Relaxed structures from a DFT study of interstitial H in amorphous InGaZnO4 (cooled at 3 K/ps)

They can include metastable forms and reference structures, such as a clean host or a free molecule. Learned potentials proposed many of the starting structures, and made any amorphous part.

A periodic cell (Ga24HIn24O96Zn24, charge -1), relaxed in HSE06:
169
Lattice="12.8984 0 0 0 12.8984 0 0 0 12.8984" pbc="T T T"
Zn 3.347 6.61 0.228
O 1.485 2.955 0.268
O 12.713 7.108 0.34
O 9.724 11.951 0.289
O 11.385 1.41 0.403
O 4.703 2.217 0.42
O 7.653 4.283 0.352
Zn 7.95 6.407 0.374
Ga 7.9 12.162 0.361
O 11.574 4.056 0.594
O 5.828 12.226 0.604
O 9.743 6.385 0.797
Ga 10.968 7.686 0.797
O 7.833 1.026 1.066
Zn 5.795 4.837 1.113
O 4.834 9.495 1.249
Ga 0.96 12.252 1.303
O 7.603 10.583 1.407
O 12.149 11.535 1.448
O 3.903 5.041 1.528
O 6.407 6.766 1.463
In 12.764 2.494 1.555
In 3.138 3.064 1.647
Zn 10.649 0.065 1.676
O 2.63 7.632 1.707
In 8.331 2.865 1.804
O 10.751 9.238 1.802
In 5.799 1.073 1.857
O 0.882 5.159 1.905
Zn 10.684 5.085 1.983
O 2.372 11.34 1.998
Zn 3.053 9.498 2.095
Ga 5.909 10.626 2.138
In 0.653 7.259 2.342
O 0.926 0.887 2.356
Zn 9 9.809 2.352
O 6.456 3.047 2.674
O 11.495 6.718 2.817
O 3.961 1.471 2.893
O 9.414 4.058 3.01
Zn 3.418 6.324 3.006
O 5.33 12.072 3.146
Zn 3.371 12.488 3.132
O 10.258 1.193 3.236
O 0.534 9.145 3.26
In 11.789 10.403 3.331
O 12.238 3.407 3.358
In 6.685 7.494 3.362
O 2.164 3.31 3.535
O 8.711 8.262 3.615
Ga 0.829 4.54 3.695
O 9.767 11.134 3.734
O 6.195 9.498 3.757
H 12.398 12.139 3.941
O 7.215 0.876 3.973
Ga 10.368 7.461 4.026
O 1.678 6.254 4.083
O 3.275 9.538 4.141
Zn 8.973 0.033 4.248
Zn 0.728 0.351 4.195
O 4.764 6.857 4.221
Ga 11.181 2.305 4.379
Ga 6.375 2.526 4.521
O 7.147 5.815 4.524
In 3.396 2.23 4.832
O 4.92 3.718 4.809
Ga 6.103 12.471 4.831
In 8.776 4.671 4.918
O 2.523 0.082 4.966
O 10.901 8.904 5.024
Ga 4.858 9.616 5.029
Ga 5.443 5.434 5.142
In 1.478 9.601 5.078
O 10.15 6.19 5.347
In 8.991 9.891 5.332
O 12.471 1.356 5.452
O 7.621 11.55 5.494
O 5.27 1.193 5.62
O 10.393 3.379 5.666
O 0.281 4.767 5.703
O 12.605 10.637 5.711
O 4.867 11.367 5.719
O 7.536 3.198 5.815
Ga 1.335 6.344 5.897
O 9.662 0.518 6.132
O 0.643 8.018 6.23
In 11.527 12.367 6.312
Zn 11.352 4.985 6.389
Ga 3.309 12.041 6.409
Zn 0.61 2.774 6.497
O 2.502 2.841 6.581
O 8.031 8.598 6.628
O 5.163 8.807 6.643
Zn 9.143 2.269 6.71
Ga 11.955 9.056 6.687
O 2.325 10.54 6.844
O 2.804 6.128 6.908
O 5.385 5.516 6.982
Zn 9.178 7.122 6.964
O 10.111 10.859 7.085
O 8.576 5.371 7.4
In 8.31 12.165 7.366
Ga 5.282 1.265 7.52
O 10.896 7.837 7.635
O 3.809 0.186 7.828
In 3.424 4.24 7.819
In 6.838 4.2 7.764
In 4.334 7.256 7.759
Ga 6.67 9.088 7.755
O 6.931 0.726 8.073
O 5.13 2.997 8.103
O 12.532 2.595 8.156
O 12.09 12.516 8.274
O 8.613 2.921 8.414
O 11.42 5.132 8.384
O 12.696 9.7 8.398
Ga 1.627 9.892 8.431
O 7.109 10.701 8.501
O 1.547 4.688 8.834
O 5.975 7.861 8.947
O 2.703 8.358 9.014
Ga 11.418 6.926 9.116
Ga 12.594 1.084 9.207
Ga 12.785 4.085 9.184
In 11.071 10.902 9.215
In 9.31 4.768 9.324
O 4.006 5.721 9.439
O 9.095 12.549 9.357
Zn 2.981 12.853 9.562
In 8.095 1.446 9.779
In 1.968 6.479 9.766
O 2.334 10.967 9.781
O 1.354 0.932 9.936
O 7.206 4.955 9.872
Ga 8.093 11.069 10.025
O 9.904 6.608 10.099
O 0.035 7.175 10.068
O 9.424 9.855 10.074
O 11.38 1.364 10.549
In 5.928 6.573 10.573
O 3.372 2.719 10.844
In 3.359 9.273 10.914
O 4.409 0.127 10.958
O 6.571 2.19 11.008
O 9.072 3.303 10.987
O 12.452 4.116 10.966
Zn 3.722 4.541 11.142
Zn 9.213 8.164 11.054
O 11.952 11.227 11.13
O 5.174 10.078 11.313
Zn 1.034 11.197 11.287
O 7.327 11.952 11.42
Ga 4.811 1.844 11.525
Ga 7.163 3.894 11.483
Zn 1.771 1.769 11.62
O 4.366 7.557 11.748
Zn 12.853 8.328 11.658
In 10.916 2.944 11.833
O 2.191 5.71 11.758
O 7.396 7.658 11.797
Ga 5.458 11.778 11.763
Zn 11.905 0.101 11.931
O 5.508 4.884 11.891
O 1.536 9.392 11.879
O 10.889 8.684 12.09
O 1.071 12.801 12.444
In 0.441 5.041 12.732
Zn 5.809 8.597 12.747
Zn 10.974 10.503 12.856

A periodic cell (Ga24HIn24O96Zn24, charge -1), relaxed in r2SCAN:
169
Lattice="12.8984 0 0 0 12.8984 0 0 0 12.8984" pbc="T T T"
Zn 5.815 8.438 0.027
O 1.475 2.928 0.234
O 9.666 11.906 0.215
Zn 3.363 6.573 0.274
Ga 7.839 12.168 0.347
O 11.363 1.374 0.365
O 4.68 2.243 0.413
O 7.709 4.263 0.385
Zn 7.983 6.333 0.421
O 12.682 7.111 0.367
O 11.549 4.052 0.583
O 5.812 12.224 0.6
Ga 10.938 7.669 0.785
O 7.825 1.02 1.049
O 9.742 6.36 1.007
Zn 5.85 4.745 1.226
O 4.785 9.5 1.263
Ga 0.946 12.24 1.323
O 6.397 6.818 1.448
O 7.576 10.564 1.392
In 12.749 2.468 1.528
Zn 10.623 0.008 1.619
O 3.949 5.046 1.573
O 12.127 11.599 1.555
In 3.102 3.091 1.662
O 2.646 7.638 1.724
In 5.79 1.101 1.855
In 8.414 2.811 1.867
O 0.976 5.137 1.851
O 2.384 11.355 1.998
Zn 10.781 5.029 2.112
O 10.699 8.944 2.097
Ga 5.869 10.642 2.137
Zn 3.015 9.504 2.166
Zn 8.983 9.797 2.32
O 0.916 0.887 2.365
In 0.669 7.249 2.363
O 6.471 3.123 2.635
O 3.965 1.51 2.902
Zn 3.448 6.338 3.028
O 11.658 6.537 3.041
O 10.174 1.258 3.125
O 9.465 4.001 3.126
O 5.298 12.095 3.143
Zn 3.344 12.527 3.14
In 11.764 10.405 3.239
O 12.179 3.497 3.269
O 0.539 9.145 3.268
In 6.677 7.545 3.377
O 2.09 3.268 3.552
Ga 0.804 4.564 3.662
O 8.684 8.317 3.708
O 9.743 11.186 3.661
O 6.143 9.541 3.771
O 7.165 0.927 3.911
Ga 10.446 7.569 3.946
O 1.727 6.221 4.072
Zn 8.92 0.06 4.174
Zn 0.748 0.441 4.211
O 3.187 9.596 4.206
Ga 11.056 2.445 4.28
O 4.749 6.936 4.266
Ga 6.359 2.588 4.503
O 7.105 5.803 4.452
O 12.745 11.664 4.66
O 4.889 3.763 4.794
Ga 6.068 12.501 4.824
In 3.379 2.253 4.862
O 2.568 0.148 4.98
In 8.766 4.769 4.987
O 10.98 8.995 5.041
Ga 4.798 9.631 5.048
In 1.333 9.74 5.103
Ga 5.417 5.479 5.16
O 12.388 1.486 5.323
In 8.997 9.915 5.301
O 10.143 6.323 5.359
O 7.612 11.591 5.449
O 5.287 1.227 5.636
O 10.39 3.463 5.69
O 0.271 4.769 5.683
O 7.518 3.225 5.814
O 4.857 11.388 5.752
Ga 1.39 6.303 5.886
O 9.603 0.583 6.054
In 11.493 12.482 6.171
O 0.693 7.948 6.266
H 12.669 10.265 6.286
Zn 0.547 2.816 6.412
Zn 11.359 5.092 6.354
Ga 3.289 12.074 6.422
O 2.446 2.826 6.614
Zn 9.143 2.319 6.688
O 8.038 8.65 6.652
O 5.133 8.833 6.67
Ga 12.006 8.892 6.769
O 2.876 6.059 6.869
O 2.212 10.631 6.874
O 5.459 5.569 6.992
Zn 9.149 7.153 6.951
O 10.123 10.946 7.036
In 8.293 12.217 7.327
O 8.575 5.386 7.373
Ga 5.277 1.27 7.538
O 10.84 7.852 7.729
In 6.828 4.194 7.775
In 4.337 7.246 7.779
Ga 6.65 9.101 7.76
O 3.804 0.198 7.856
In 3.381 4.201 7.874
O 6.916 0.725 8.121
O 12.513 2.609 8.111
O 5.112 3.002 8.119
O 12.188 12.533 8.118
O 8.61 2.915 8.404
O 11.408 5.157 8.376
Ga 1.622 9.891 8.482
O 7.142 10.71 8.489
O 12.706 9.59 8.584
O 1.518 4.731 8.829
O 5.987 7.879 8.975
O 2.716 8.357 9.034
Ga 12.592 1.088 9.142
In 11.087 10.962 9.061
Ga 12.768 4.085 9.155
Ga 11.414 6.914 9.186
In 9.314 4.751 9.304
O 9.14 12.543 9.317
O 4.015 5.716 9.468
Zn 2.962 12.852 9.574
In 8.115 1.442 9.815
In 1.974 6.492 9.815
O 2.356 10.967 9.821
O 1.33 0.93 9.935
O 7.213 4.949 9.884
Ga 8.07 11.12 10.016
O 9.887 6.581 10.149
O 0.012 7.104 10.18
O 9.449 9.96 10.301
O 11.364 1.339 10.488
In 5.928 6.563 10.593
O 3.365 2.743 10.794
O 12.448 4.085 10.945
O 4.362 0.134 10.979
O 6.551 2.196 11.014
O 9.05 3.262 10.981
Zn 9.126 8.114 11.041
In 3.396 9.271 10.969
O 11.94 11.273 10.998
Zn 3.751 4.543 11.19
O 5.23 10.065 11.308
Zn 1.024 11.164 11.298
O 7.297 12.061 11.373
Ga 4.79 1.856 11.518
Ga 7.164 3.887 11.516
Zn 1.755 1.805 11.577
Zn 12.855 8.339 11.7
In 10.905 2.919 11.814
O 2.208 5.696 11.791
O 4.377 7.537 11.798
O 7.411 7.595 11.847
Ga 5.43 11.777 11.75
Zn 11.975 0.119 11.888
O 5.528 4.877 11.944
O 1.536 9.38 11.911
O 10.831 8.64 12.101
Zn 10.497 10.524 12.149
O 1.043 12.766 12.448
In 0.42 5.036 12.712

A periodic cell (Ga24HIn24O96Zn24, charge -1), relaxed in HSE06:
169
Lattice="12.8984 0 0 0 12.8984 0 0 0 12.8984" pbc="T T T"
O 9.668 11.908 0.236
O 1.484 2.92 0.255
Zn 3.318 6.598 0.26
O 11.368 1.385 0.364
O 4.686 2.231 0.417
O 7.676 4.289 0.359
Zn 7.982 6.372 0.404
O 12.671 7.117 0.375
Ga 7.845 12.171 0.368
O 11.563 4.043 0.569
O 5.814 12.232 0.616
Ga 10.935 7.691 0.804
O 9.742 6.376 0.975
O 7.823 1.027 1.07
Zn 5.816 4.822 1.156
O 4.793 9.508 1.28
Ga 0.938 12.232 1.349
O 6.405 6.837 1.443
O 7.578 10.577 1.415
In 12.752 2.459 1.523
O 3.925 5.049 1.546
Zn 10.645 0.015 1.626
O 12.13 11.582 1.588
In 3.121 3.086 1.655
O 2.617 7.644 1.727
In 8.349 2.854 1.82
O 0.957 5.157 1.848
In 5.786 1.095 1.864
O 2.373 11.351 2.026
Zn 10.774 5.037 2.075
O 10.693 8.951 2.125
Zn 3.027 9.504 2.173
Ga 5.877 10.642 2.155
O 0.892 0.881 2.382
In 0.648 7.252 2.373
Zn 8.976 9.81 2.364
O 6.453 3.093 2.648
O 3.962 1.507 2.895
Zn 3.426 6.334 3.017
O 11.631 6.549 3.022
O 9.449 3.994 3.058
O 10.238 1.207 3.178
O 5.306 12.095 3.155
Zn 3.35 12.527 3.151
O 12.193 3.48 3.261
O 0.515 9.13 3.306
In 11.757 10.408 3.278
In 6.672 7.541 3.373
O 2.116 3.287 3.533
Ga 0.807 4.554 3.644
O 8.67 8.316 3.725
O 9.728 11.164 3.708
O 6.135 9.527 3.776
O 7.178 0.909 3.943
Ga 10.43 7.573 3.947
O 1.709 6.21 4.07
Zn 8.938 0.062 4.196
Zn 0.729 0.422 4.23
O 4.76 6.9 4.234
O 3.196 9.554 4.221
Ga 11.102 2.416 4.289
O 7.119 5.804 4.438
Ga 6.363 2.569 4.508
O 12.66 11.7 4.684
In 3.383 2.26 4.845
O 4.901 3.75 4.802
Ga 6.078 12.494 4.837
In 8.774 4.751 4.914
O 2.564 0.159 4.982
Ga 5.435 5.465 5.143
O 10.962 8.975 5.069
Ga 4.805 9.635 5.057
In 1.363 9.656 5.123
O 10.127 6.299 5.338
In 9.001 9.914 5.337
O 12.408 1.499 5.36
O 7.6 11.572 5.492
O 5.282 1.224 5.631
O 10.378 3.458 5.649
O 0.265 4.754 5.684
O 4.844 11.39 5.742
O 7.524 3.25 5.794
Ga 1.399 6.261 5.888
O 9.587 0.583 6.095
H 12.726 10.214 6.207
In 11.47 12.508 6.199
Zn 11.342 5.074 6.349
O 0.707 7.897 6.286
Zn 0.572 2.82 6.431
Ga 3.284 12.081 6.415
O 2.474 2.838 6.598
Zn 9.131 2.341 6.675
O 8.049 8.655 6.682
O 5.14 8.834 6.675
O 2.902 6.046 6.849
Ga 12.025 8.86 6.756
Zn 9.153 7.143 6.935
O 2.226 10.625 6.864
O 5.484 5.589 6.971
O 10.125 10.959 7.067
In 8.282 12.219 7.348
O 8.585 5.387 7.394
Ga 5.266 1.287 7.525
O 10.861 7.822 7.714
O 3.801 0.206 7.846
In 6.838 4.218 7.753
In 4.348 7.238 7.765
Ga 6.651 9.104 7.772
In 3.389 4.209 7.86
O 6.898 0.733 8.109
O 12.559 2.604 8.137
O 5.122 3.025 8.096
O 12.176 12.543 8.131
O 8.594 2.933 8.397
O 11.406 5.134 8.382
O 12.712 9.609 8.532
Ga 1.631 9.891 8.466
O 7.149 10.705 8.512
O 1.521 4.744 8.811
O 5.969 7.881 8.975
O 2.712 8.35 9.023
In 11.107 10.952 9.054
Ga 12.619 1.082 9.156
Ga 12.778 4.089 9.164
Ga 11.415 6.891 9.175
In 9.301 4.763 9.309
O 9.099 12.584 9.335
O 4.004 5.72 9.449
Zn 2.986 12.837 9.575
In 8.085 1.472 9.782
In 1.968 6.494 9.799
O 2.358 10.955 9.811
O 7.206 4.961 9.879
O 1.346 0.898 9.96
Ga 8.083 11.135 10.027
O 9.891 6.585 10.141
O 0.015 7.122 10.151
O 9.469 9.983 10.29
O 11.402 1.355 10.502
In 5.922 6.575 10.587
O 3.378 2.735 10.812
In 3.379 9.262 10.945
O 4.385 0.13 10.986
O 6.56 2.204 11.014
O 9.066 3.286 10.973
O 12.459 4.099 10.951
Zn 9.142 8.124 11.033
O 11.944 11.281 10.984
Zn 3.735 4.549 11.166
O 5.186 10.063 11.344
Zn 1.028 11.163 11.298
O 7.293 12.006 11.412
Ga 4.802 1.851 11.527
Ga 7.158 3.903 11.492
Zn 1.776 1.794 11.594
Zn 12.845 8.322 11.7
In 10.917 2.925 11.803
O 2.187 5.701 11.773
O 4.361 7.538 11.783
O 7.404 7.613 11.821
Ga 5.431 11.769 11.777
Zn 11.992 0.126 11.893
O 5.516 4.888 11.914
O 1.53 9.369 11.881
O 10.822 8.656 12.12
Zn 10.503 10.545 12.139
O 1.042 12.745 12.474
In 0.417 5.04 12.719
Zn 5.79 8.482 12.885

A periodic cell (Ga24HIn24O96Zn24, charge -1), relaxed in r2SCAN:
169
Lattice="12.8984 0 0 0 12.8984 0 0 0 12.8984" pbc="T T T"
O 9.749 11.956 0.039
O 1.315 2.955 0.211
Zn 3.411 6.468 0.208
Zn 5.794 8.255 0.197
H 3.571 0.375 0.267
Ga 7.891 12.215 0.271
O 11.186 1.435 0.446
O 4.965 2.462 0.44
O 7.738 4.217 0.391
O 12.666 7.091 0.369
Zn 7.94 6.243 0.483
O 5.839 12.298 0.527
O 2.768 0.802 0.58
O 11.528 4.094 0.619
Ga 10.921 7.638 0.833
O 7.95 0.984 1.106
Zn 5.752 4.345 1.093
O 4.789 9.623 1.114
O 9.684 6.387 1.163
Ga 0.898 12.245 1.345
O 7.658 10.651 1.366
In 3.08 2.886 1.544
O 3.928 4.946 1.516
O 6.433 6.918 1.509
In 12.66 2.459 1.571
Zn 10.602 0.003 1.691
O 2.713 7.608 1.659
O 12.062 11.608 1.707
In 5.904 1.118 1.862
In 8.532 2.815 1.873
O 0.971 5.165 1.855
Zn 3.062 9.489 2.081
Ga 5.915 10.667 2.058
O 2.262 11.297 2.118
Zn 10.822 5.059 2.176
O 10.707 8.925 2.157
In 0.732 7.24 2.333
Zn 8.997 9.807 2.348
O 0.724 0.841 2.453
O 6.6 3.107 2.679
O 4.092 1.516 2.932
Zn 3.53 6.265 2.94
Zn 3.36 12.582 2.994
O 11.719 6.564 3.087
O 5.316 12.081 3.09
O 10.163 1.278 3.188
O 9.527 4 3.196
O 0.548 9.119 3.244
O 12.206 3.517 3.324
In 11.783 10.386 3.322
In 6.738 7.539 3.435
O 2.108 3.202 3.463
Ga 0.88 4.543 3.635
O 6.186 9.551 3.692
O 9.766 11.188 3.703
O 8.738 8.36 3.787
O 7.17 0.895 3.93
Ga 10.489 7.587 3.962
O 1.815 6.196 4.054
O 3.278 9.501 4.113
Zn 8.925 0.06 4.207
O 4.776 6.896 4.232
Zn 0.735 0.311 4.276
Ga 11.07 2.465 4.314
Ga 6.385 2.566 4.518
O 7.16 5.863 4.591
In 3.394 2.256 4.82
O 4.923 3.75 4.782
Ga 6.054 12.489 4.794
O 2.579 0.146 4.939
O 12.806 11.464 4.928
In 8.8 4.763 5.036
Ga 4.854 9.627 4.989
In 1.454 9.764 4.983
O 11.062 9.033 5.12
Ga 5.438 5.463 5.15
O 12.398 1.449 5.349
In 9.009 9.939 5.335
O 10.184 6.35 5.389
O 7.601 11.581 5.449
O 5.287 1.207 5.652
O 0.314 4.8 5.691
O 4.859 11.369 5.713
O 7.527 3.216 5.836
O 10.429 3.459 5.751
Ga 1.397 6.36 5.83
O 9.595 0.589 6.086
O 0.684 8.052 6.136
In 11.508 12.557 6.271
Zn 0.564 2.809 6.443
Zn 11.407 5.099 6.353
Ga 3.304 12.089 6.377
O 2.465 2.883 6.557
O 5.187 8.804 6.602
Zn 9.147 2.325 6.717
O 8.088 8.658 6.685
Ga 11.962 8.74 6.75
O 2.241 10.612 6.773
O 5.34 5.51 6.996
O 2.754 6.191 6.992
Zn 9.131 7.122 6.978
O 10.137 10.97 7.01
In 8.249 12.248 7.316
O 8.573 5.349 7.364
Ga 5.251 1.261 7.548
Ga 6.661 9.107 7.739
O 3.773 0.179 7.849
In 6.804 4.182 7.797
In 3.412 4.272 7.796
In 4.336 7.295 7.782
O 10.817 7.804 7.803
O 5.08 2.989 8.139
O 12.682 9.807 8.105
O 6.878 0.71 8.158
O 12.577 2.573 8.164
O 12.2 12.591 8.21
O 8.587 2.875 8.427
O 11.453 5.13 8.364
Ga 1.627 9.92 8.387
O 7.11 10.732 8.435
O 1.593 4.667 8.917
O 6.009 7.881 8.947
O 2.709 8.425 9.023
In 10.993 10.991 8.99
Ga 12.813 4.067 9.181
Ga 11.416 6.833 9.24
Ga 12.662 1.099 9.283
In 9.328 4.698 9.295
O 9.137 12.491 9.291
O 4.04 5.749 9.475
Zn 2.947 12.874 9.591
O 7.221 4.966 9.842
In 2.009 6.505 9.8
O 2.171 11.039 9.761
In 8.085 1.402 9.851
Ga 7.997 11.094 9.99
O 1.429 1.088 10.07
O 0.065 7.271 10.062
O 9.9 6.5 10.192
O 9.308 9.874 10.304
O 11.365 1.339 10.564
In 5.918 6.587 10.591
O 12.345 4.225 10.93
O 11.794 11.137 10.888
O 4.306 0.409 10.992
O 6.569 2.235 11.012
O 9.069 3.283 10.977
Zn 9.07 8.018 11.049
In 3.382 9.353 10.986
O 5.102 10.382 10.968
Zn 3.766 4.369 11.06
Zn 0.84 11.102 11.236
O 7.311 12.181 11.3
Ga 4.704 2.209 11.441
Ga 7.205 3.917 11.487
Ga 5.412 11.993 11.647
O 2.248 5.619 11.735
Zn 12.85 8.3 11.731
In 10.907 2.963 11.845
O 4.385 7.626 11.795
O 5.58 4.946 11.931
O 7.399 7.526 11.882
O 1.508 9.394 11.9
Zn 1.621 1.365 11.954
Zn 11.519 12.878 11.958
O 10.782 8.551 12.117
Zn 10.359 10.39 12.058
O 0.574 12.591 12.453
In 0.454 4.987 12.716

A periodic cell (Ga24HIn24O96Zn24, charge -1), relaxed in HSE06:
169
Lattice="12.8984 0 0 0 12.8984 0 0 0 12.8984" pbc="T T T"
O 9.753 11.961 0.053
O 1.316 2.957 0.228
Zn 3.386 6.479 0.203
Zn 5.786 8.281 0.18
H 3.584 0.401 0.266
Ga 7.897 12.217 0.29
O 11.189 1.452 0.445
O 4.97 2.451 0.438
O 7.714 4.231 0.369
O 12.659 7.097 0.379
Zn 7.931 6.267 0.47
O 5.838 12.306 0.549
O 2.778 0.811 0.581
O 11.539 4.09 0.603
Ga 10.919 7.655 0.845
Zn 5.725 4.329 1.047
O 7.95 0.991 1.123
O 9.685 6.396 1.122
O 4.794 9.637 1.134
O 7.659 10.669 1.396
Ga 0.885 12.241 1.368
In 3.084 2.877 1.539
O 3.914 4.94 1.497
O 6.456 6.977 1.504
In 12.657 2.461 1.566
Zn 10.617 0.019 1.696
O 2.691 7.611 1.665
O 12.06 11.604 1.741
In 8.484 2.845 1.836
In 5.901 1.115 1.868
O 0.952 5.178 1.855
Zn 10.809 5.069 2.14
Zn 3.071 9.49 2.095
Ga 5.92 10.672 2.079
O 2.253 11.302 2.133
O 10.694 8.934 2.171
In 0.716 7.243 2.339
Zn 8.988 9.821 2.392
O 0.708 0.844 2.459
O 6.585 3.091 2.677
O 4.095 1.518 2.928
Zn 3.511 6.257 2.932
Zn 3.365 12.581 3.005
O 9.505 4.003 3.135
O 11.692 6.579 3.063
O 5.32 12.083 3.108
O 10.208 1.239 3.233
O 12.216 3.499 3.324
O 0.529 9.11 3.27
In 11.773 10.381 3.341
In 6.731 7.544 3.436
O 2.126 3.215 3.453
Ga 0.88 4.536 3.623
O 6.174 9.544 3.706
O 8.729 8.365 3.812
O 9.767 11.171 3.751
O 7.176 0.889 3.946
O 1.796 6.188 4.05
Ga 10.478 7.593 3.966
O 3.273 9.501 4.134
Zn 8.936 0.063 4.235
O 4.784 6.868 4.206
Zn 0.732 0.299 4.283
Ga 11.114 2.428 4.327
Ga 6.388 2.556 4.517
O 7.171 5.867 4.578
In 3.402 2.267 4.806
O 4.936 3.744 4.781
Ga 6.06 12.489 4.806
O 2.581 0.159 4.942
O 12.792 11.458 4.944
In 8.805 4.75 4.978
Ga 4.85 9.638 5.001
In 1.452 9.758 4.988
Ga 5.454 5.455 5.138
O 11.056 9.02 5.138
O 12.416 1.437 5.379
O 10.171 6.328 5.365
In 9.012 9.937 5.366
O 7.598 11.576 5.477
O 5.286 1.209 5.647
O 10.42 3.452 5.712
O 0.309 4.802 5.698
O 4.852 11.376 5.718
O 7.534 3.234 5.813
Ga 1.399 6.35 5.826
O 9.598 0.582 6.121
O 0.698 8.047 6.136
In 11.504 12.552 6.286
Zn 11.391 5.082 6.352
Ga 3.3 12.098 6.378
Zn 0.59 2.813 6.459
O 2.492 2.899 6.541
O 5.187 8.807 6.609
Zn 9.142 2.34 6.7
O 8.096 8.662 6.712
Ga 11.976 8.723 6.75
O 2.231 10.623 6.767
O 5.356 5.52 6.98
O 2.778 6.186 6.96
Zn 9.134 7.111 6.955
O 10.132 10.976 7.037
In 8.243 12.246 7.332
O 8.579 5.343 7.364
Ga 5.244 1.276 7.537
Ga 6.658 9.107 7.749
O 3.771 0.192 7.844
In 6.811 4.2 7.777
In 3.421 4.284 7.783
In 4.34 7.289 7.771
O 10.846 7.755 7.776
O 6.868 0.714 8.14
O 5.091 3.009 8.114
O 12.682 9.799 8.102
O 12.618 2.565 8.181
O 12.186 12.592 8.217
O 8.578 2.888 8.415
O 11.447 5.099 8.373
Ga 1.627 9.919 8.379
O 7.117 10.726 8.454
O 1.593 4.684 8.89
O 5.991 7.879 8.945
O 2.697 8.416 9.015
In 11.004 10.986 8.99
Ga 12.826 4.065 9.187
Ga 11.422 6.807 9.229
Ga 12.676 1.09 9.291
In 9.314 4.709 9.289
O 9.106 12.523 9.307
O 4.029 5.756 9.457
Zn 2.968 12.861 9.598
In 8.065 1.427 9.811
O 7.214 4.97 9.828
In 2.006 6.499 9.795
O 2.171 11.03 9.752
Ga 8.009 11.103 10
O 1.435 1.055 10.086
O 0.063 7.25 10.053
O 9.902 6.505 10.171
O 9.331 9.89 10.287
O 11.392 1.351 10.574
In 5.912 6.593 10.586
O 12.372 4.216 10.935
O 11.797 11.155 10.877
O 4.328 0.393 11.003
O 6.59 2.232 11.011
O 9.087 3.311 10.965
Zn 3.76 4.363 11.045
Zn 9.085 8.024 11.041
In 3.361 9.336 10.969
O 5.059 10.371 11.004
Zn 0.843 11.105 11.238
O 7.302 12.116 11.343
Ga 4.717 2.193 11.439
Ga 7.205 3.925 11.463
O 2.232 5.624 11.726
Zn 12.843 8.277 11.726
Ga 5.411 11.969 11.679
In 10.918 2.971 11.832
O 7.395 7.532 11.849
O 4.377 7.625 11.791
O 5.577 4.947 11.902
O 1.498 9.382 11.87
Zn 1.617 1.358 11.967
Zn 10.368 10.406 12.045
Zn 11.526 12.889 11.965
O 10.777 8.563 12.13
O 0.575 12.578 12.477
In 0.457 4.985 12.723
